Relaxed point defects in Ba2MnRuO6 (R-3m)

Each is one defect in a periodic cell, named by the atoms that it adds and removes. Nearby atoms may have rearranged, and its site needn't be the most stable one. Unless it was free, the lattice is the bulk crystal's, which may come from another functional.

One O vacancy (Ba24Mn12O71Ru12, net moment 12 μB), relaxed in r2SCAN:
119
Lattice="11.4195 0 0 -5.7097 9.8895 0 5.7097 -3.2965 14.2037" pbc="T T T"
Ba 5.769 3.283 1.071
Ba -2.813 8.197 1.071
Ba 2.914 8.207 1.081
O 1.3 0.695 1.194
O 4.506 0.695 1.213
O 7.007 0.696 1.198
O 10.217 0.696 1.208
Ba 0.083 3.249 1.16
O 2.903 3.471 1.194
O 8.631 3.463 1.176
O -1.539 5.628 1.176
O 1.651 5.638 1.208
O 4.149 5.64 1.185
O 0.046 8.418 1.198
O 5.755 8.421 1.185
O 7.304 5.673 1.308
Mn 5.764 -0.031 2.485
Mn 11.477 -0.038 2.477
Mn 2.916 4.914 2.477
Mn 8.616 4.915 2.467
Ba 8.622 1.624 3.437
O -1.375 4.09 3.429
O 4.325 4.102 3.437
Ba 0.05 6.556 3.437
Ba 5.778 6.553 3.44
O -4.245 9.037 3.437
O 1.462 9.046 3.444
O 0.072 1.567 3.463
Ba 2.917 1.613 3.451
O 5.773 1.574 3.469
O 1.534 4.099 3.463
O 7.254 4.08 3.487
O -2.762 6.512 3.487
O 2.92 6.523 3.459
O -1.331 9.048 3.469
O 4.375 9.044 3.459
Ru 0.055 3.265 4.562
Ru 5.765 3.264 4.567
Ru -2.799 8.209 4.567
Ru 2.912 8.208 4.557
O 2.901 -0.127 5.781
O 8.616 -0.137 5.777
O 1.384 2.498 5.804
O 4.415 2.496 5.781
O 7.085 2.496 5.807
O 10.127 2.5 5.771
O 0.043 4.814 5.771
O 5.749 4.806 5.789
O 1.572 7.441 5.777
O 4.241 7.441 5.787
O -1.475 7.451 5.807
O 7.277 7.452 5.789
Ba 5.762 -0.03 5.929
Ba 11.466 -0.023 5.929
Ba 2.898 4.916 5.929
Ba 8.613 4.917 5.934
Ru 0.029 3.28 7.083
Ru 5.741 3.268 7.099
Ru -2.815 8.229 7.099
Ru 2.906 8.212 7.084
Ba 2.882 1.633 8.203
Ba 8.619 1.636 8.23
Ba 0.038 6.552 8.23
Ba 5.762 6.563 8.248
O 4.24 -0.894 8.397
O 7.281 -0.907 8.394
O 9.954 -0.909 8.387
O 12.994 -0.876 8.425
O 5.749 1.72 8.397
O 11.443 1.733 8.384
O 4.401 4.019 8.425
O 7.074 4.049 8.394
O 1.366 4.058 8.384
O 10.087 4.066 8.36
O 2.909 6.669 8.387
O 8.595 6.683 8.394
Ru 8.625 -1.683 9.613
Ru 14.334 -1.672 9.632
Ru 5.76 3.257 9.632
Ru 11.443 3.283 9.601
Ba 5.809 -0.057 10.596
O 8.626 0 10.719
Ba 11.469 -0.022 10.725
O 7.246 2.425 10.69
O 10.001 2.432 10.712
O 1.437 2.467 10.651
Ba 2.898 4.913 10.725
O 5.763 4.944 10.731
Ba 8.613 4.917 10.693
O 0.039 4.958 10.712
O -1.332 7.347 10.69
O 1.458 7.364 10.719
O 4.373 7.365 10.706
O 7.164 7.372 10.731
O 3.007 -0.05 10.793
O 4.402 2.366 10.793
Mn 2.893 1.626 11.67
Mn 8.606 1.624 11.709
Mn 0.041 6.569 11.709
Mn 5.755 6.567 11.716
O 11.458 -1.872 12.97
O 5.726 -1.85 12.964
O 13.13 0.839 12.95
O 7.32 0.91 12.964
O 9.857 0.895 12.968
O 2.984 3.044 12.95
O 8.61 3.075 12.965
O 4.495 5.847 12.97
O 7.01 5.843 12.978
O 10.207 5.841 12.965
O 1.298 5.851 12.968
Ba 8.599 -1.668 13.118
Ba 14.282 -1.742 13.135
Ba 5.795 3.337 13.135
Ba 11.464 3.271 13.119
Mn 2.886 1.63 14.173
Mn 8.6 1.621 14.177
Mn 0.042 6.576 14.177
Mn 5.745 6.573 14.19
